Relaxed structures: Fm-3m NaH(100) on Fd-3m Si(111)

6 cells of NaH(100) on 5 of Si(111), with [01-1] along [1-21]; the film is strained by −1.2% and −4.9% in the plane and +1.0% along its normal. The learned potential PET-MAD placed the film on the substrate, for up to three pairs of terminations. DFT then relaxed up to 6 Å on each side of the interface, with the rest of the substrate held and the rest of the film rigid, and the same atoms of each slab alone.

The interface (53 H, 48 Na and 80 Si atoms), relaxed in r2SCAN+rVV10:
181
Lattice="0 6.6516 0 -9.6007 -3.3258 0 0 0 57.6" pbc="T T F"
H -9.589 -3.32 6.69
H -7.669 0.006 6.69
H -3.829 0.006 6.69
H -5.749 3.332 6.69
H -1.909 3.332 6.69
Si -9.592 -3.322 8.184
Si -7.672 0.004 8.184
Si -3.832 0.004 8.184
Si -5.752 3.33 8.184
Si -1.911 3.33 8.184
Si -7.673 -2.215 8.94
Si -9.593 1.111 8.94
Si -5.753 1.111 8.94
Si -1.913 1.111 8.94
Si -3.833 4.437 8.94
Si -7.671 -2.214 11.289
Si -9.591 1.112 11.289
Si -5.751 1.112 11.289
Si -1.911 1.112 11.289
Si -3.831 4.438 11.289
Si -9.591 -1.106 12.069
Si -5.751 -1.106 12.069
Si -7.671 2.22 12.069
Si -3.831 2.22 12.069
Si -1.911 5.546 12.069
Si -5.76 -1.109 14.416
Si -7.681 2.217 14.416
Si -3.84 2.217 14.416
Si 0 2.217 14.416
Si -1.92 5.543 14.416
Si -7.681 0 15.2
Si -3.84 0 15.2
Si 0 0 15.2
Si -5.76 3.326 15.2
Si -1.92 3.326 15.2
Si -7.681 0 17.551
Si -3.84 0 17.551
Si 0 0 17.551
Si -5.76 3.326 17.551
Si -1.92 3.326 17.551
Si -7.681 -2.217 18.335
Si -5.76 1.109 18.335
Si -1.92 1.109 18.335
Si -3.84 4.434 18.335
Si 0 4.434 18.335
Si -7.681 -2.217 20.687
Si -5.76 1.109 20.687
Si -1.92 1.109 20.687
Si -3.84 4.434 20.687
Si 0 4.434 20.687
Si -5.76 -1.109 21.471
Si -7.681 2.217 21.471
Si -3.84 2.217 21.471
Si 0 2.217 21.471
Si -1.92 5.543 21.471
Si -5.76 -1.109 23.822
Si -7.681 2.217 23.822
Si -3.84 2.217 23.822
Si 0 2.217 23.822
Si -1.92 5.543 23.822
Si -7.681 0 24.606
Si -3.84 0 24.606
Si 0 0 24.606
Si -5.76 3.326 24.606
Si -1.92 3.326 24.606
Si -7.672 -0.009 26.959
Si -3.836 0.003 26.972
Si -0.001 0.009 26.953
Si -5.766 3.329 26.971
Si -1.93 3.317 26.96
Si -5.754 1.109 27.745
Si -3.849 4.435 27.746
Si -0.001 4.435 27.69
Si -7.686 -2.218 27.757
Si -1.916 1.108 27.758
Si 0 4.36 30.022
Si -7.707 -2.142 30.121
Si -5.695 1.091 30.121
Si -1.893 1.183 30.122
Si -3.905 4.416 30.122
Si -7.688 2.213 30.706
Si -1.912 5.538 30.707
Si -9.6 -1.065 31.041
Si -5.781 -1.093 30.959
Si -3.82 2.232 30.96
H -7.785 2.098 32.242
H -1.815 5.422 32.243
Na 0.001 0.003 33.058
Na -3.551 -0.13 33.255
Na -6.046 3.192 33.258
Na -9.595 -0.709 33.986
Na -6.326 -0.559 34.02
Na -3.266 2.77 34.015
H -7.886 -2.246 34.137
H -1.709 1.083 34.136
H -5.113 1.31 34.172
H -4.482 4.636 34.171
H -9.593 -0.314 36.199
Na -7.965 -2.182 36.436
H -6.466 -0.427 36.446
Na -1.623 1.144 36.434
H -3.12 2.899 36.444
Na -4.809 1.231 36.472
Na -4.777 4.557 36.472
Na -7.952 1.298 36.614
H -9.594 2.855 36.578
Na -1.633 4.623 36.615
H -3.216 -0.432 36.676
H -6.37 2.894 36.676
H -7.993 -2.092 38.964
Na -9.593 -0.429 38.964
Na -6.393 -0.429 38.964
Na -3.193 -0.429 38.964
H -7.993 1.234 38.964
H -4.793 1.234 38.964
H -1.593 1.234 38.964
Na -9.593 2.896 38.964
Na -6.393 2.896 38.964
Na -3.193 2.896 38.964
H -4.793 4.559 38.964
H -1.593 4.559 38.964
Na -7.993 -2.092 41.367
H -9.593 -0.429 41.367
H -6.393 -0.429 41.367
H -3.193 -0.429 41.367
Na -7.993 1.234 41.367
Na -4.793 1.234 41.367
Na -1.593 1.234 41.367
H -9.593 2.896 41.367
H -6.393 2.896 41.367
H -3.193 2.896 41.367
Na -4.793 4.559 41.367
Na -1.593 4.559 41.367
H -7.993 -2.092 43.771
Na -9.593 -0.429 43.771
Na -6.393 -0.429 43.771
Na -3.193 -0.429 43.771
H -7.993 1.234 43.771
H -4.793 1.234 43.771
H -1.593 1.234 43.771
Na -9.593 2.896 43.771
Na -6.393 2.896 43.771
Na -3.193 2.896 43.771
H -4.793 4.559 43.771
H -1.593 4.559 43.771
Na -7.993 -2.092 46.175
H -9.593 -0.429 46.175
H -6.393 -0.429 46.175
H -3.193 -0.429 46.175
Na -7.993 1.234 46.175
Na -4.793 1.234 46.175
Na -1.593 1.234 46.175
H -9.593 2.896 46.175
H -6.393 2.896 46.175
H -3.193 2.896 46.175
Na -4.793 4.559 46.175
Na -1.593 4.559 46.175
H -7.986 -2.084 48.56
Na -9.584 -0.423 48.569
Na -6.384 -0.423 48.569
Na -3.183 -0.423 48.569
H -7.986 1.242 48.56
H -4.785 1.242 48.56
H -1.585 1.242 48.56
Na -9.584 2.902 48.569
Na -6.384 2.902 48.569
Na -3.183 2.902 48.569
H -4.785 4.568 48.56
H -1.585 4.568 48.56
Na -7.991 -2.092 50.963
H -9.595 -0.425 50.976
H -6.395 -0.425 50.976
H -3.195 -0.425 50.976
Na -7.991 1.234 50.963
Na -4.79 1.234 50.963
Na -1.59 1.234 50.963
H -9.595 2.901 50.976
H -6.395 2.901 50.976
H -3.195 2.901 50.976
Na -4.79 4.56 50.963
Na -1.59 4.56 50.963

The strained slab of Fm-3m NaH(100) alone (48 H and 48 Na atoms), relaxed in r2SCAN+rVV10:
96
Lattice="0 6.6516 0 -9.6007 -3.3258 0 0 0 30.24" pbc="T T F"
H -7.983 -2.099 6.723
Na -9.58 -0.437 6.741
Na -6.384 -0.44 6.728
Na -3.185 -0.436 6.735
H -7.983 1.227 6.723
H -4.785 1.232 6.721
H -1.586 1.225 6.724
Na -9.581 2.881 6.718
Na -6.375 2.89 6.734
Na -3.176 2.886 6.729
H -4.783 4.557 6.723
H -1.589 4.555 6.717
Na -7.985 -2.102 9.126
H -9.587 -0.431 9.135
H -6.385 -0.433 9.133
H -3.185 -0.435 9.133
Na -7.981 1.232 9.134
Na -4.784 1.227 9.126
Na -1.584 1.224 9.126
H -9.587 2.894 9.132
H -6.388 2.891 9.134
H -3.188 2.893 9.133
Na -4.785 4.553 9.127
Na -1.587 4.557 9.133
H -7.986 -2.099 11.511
Na -9.586 -0.436 11.511
Na -6.386 -0.436 11.511
Na -3.186 -0.436 11.511
H -7.986 1.227 11.511
H -4.786 1.227 11.511
H -1.586 1.227 11.511
Na -9.586 2.89 11.511
Na -6.386 2.89 11.511
Na -3.186 2.89 11.511
H -4.786 4.553 11.511
H -1.586 4.553 11.511
Na -7.986 -2.099 13.915
H -9.586 -0.436 13.915
H -6.386 -0.436 13.915
H -3.186 -0.436 13.915
Na -7.986 1.227 13.915
Na -4.786 1.227 13.915
Na -1.586 1.227 13.915
H -9.586 2.89 13.915
H -6.386 2.89 13.915
H -3.186 2.89 13.915
Na -4.786 4.553 13.915
Na -1.586 4.553 13.915
H -7.986 -2.099 16.318
Na -9.586 -0.436 16.318
Na -6.386 -0.436 16.318
Na -3.186 -0.436 16.318
H -7.986 1.227 16.318
H -4.786 1.227 16.318
H -1.586 1.227 16.318
Na -9.586 2.89 16.318
Na -6.386 2.89 16.318
Na -3.186 2.89 16.318
H -4.786 4.553 16.318
H -1.586 4.553 16.318
Na -7.986 -2.099 18.722
H -9.586 -0.436 18.722
H -6.386 -0.436 18.722
H -3.186 -0.436 18.722
Na -7.986 1.227 18.722
Na -4.786 1.227 18.722
Na -1.586 1.227 18.722
H -9.586 2.89 18.722
H -6.386 2.89 18.722
H -3.186 2.89 18.722
Na -4.786 4.553 18.722
Na -1.586 4.553 18.722
H -7.979 -2.09 21.107
Na -9.577 -0.43 21.116
Na -6.377 -0.43 21.116
Na -3.177 -0.43 21.116
H -7.979 1.236 21.107
H -4.779 1.236 21.107
H -1.578 1.236 21.107
Na -9.577 2.896 21.116
Na -6.377 2.896 21.116
Na -3.177 2.896 21.116
H -4.779 4.561 21.107
H -1.578 4.561 21.107
Na -7.984 -2.099 23.51
H -9.588 -0.431 23.523
H -6.388 -0.431 23.523
H -3.188 -0.431 23.523
Na -7.984 1.227 23.51
Na -4.784 1.227 23.51
Na -1.583 1.227 23.51
H -9.588 2.894 23.523
H -6.388 2.895 23.523
H -3.188 2.894 23.523
Na -4.784 4.553 23.51
Na -1.583 4.553 23.51
